Relaxed crystal structures

CoRh2Se4 (C2/m), relaxed in r2SCAN:
{"group": "C2/m", "cell": {"a": 12.601, "b": 3.728, "c": 6.478, "beta": 121.2}, "sites": [["Co", "2a", 0, 0, 0], ["Rh", "4i", 0.2551, 0, 0.2649], ["Se", "4i", 0.1292, 0, 0.4581], ["Se", "4i", 0.3688, 0, 0.034]]}

CoFe2Se4 (C2/m), relaxed in r2SCAN:
{"group": "C2/m", "cell": {"a": 15.112, "b": 3.312, "c": 7.06, "beta": 129.39}, "sites": [["Co", "2a", 0, 0, 0], ["Fe", "4i", 0.2316, 0, 0.3283], ["Se", "4i", 0.1179, 0, 0.4708], ["Se", "4i", 0.3807, 0, 0.0034]]}

CaFe2Se4 (I422), relaxed in r2SCAN:
{"group": "I422", "cell": {"a": 7.616, "c": 5.908}, "sites": [["Ca", "2a", 0, 0, 0], ["Fe", "4c", 0, 0.5, 0], ["Se", "8j", 0.1718, 0.6718, 0.25]]}
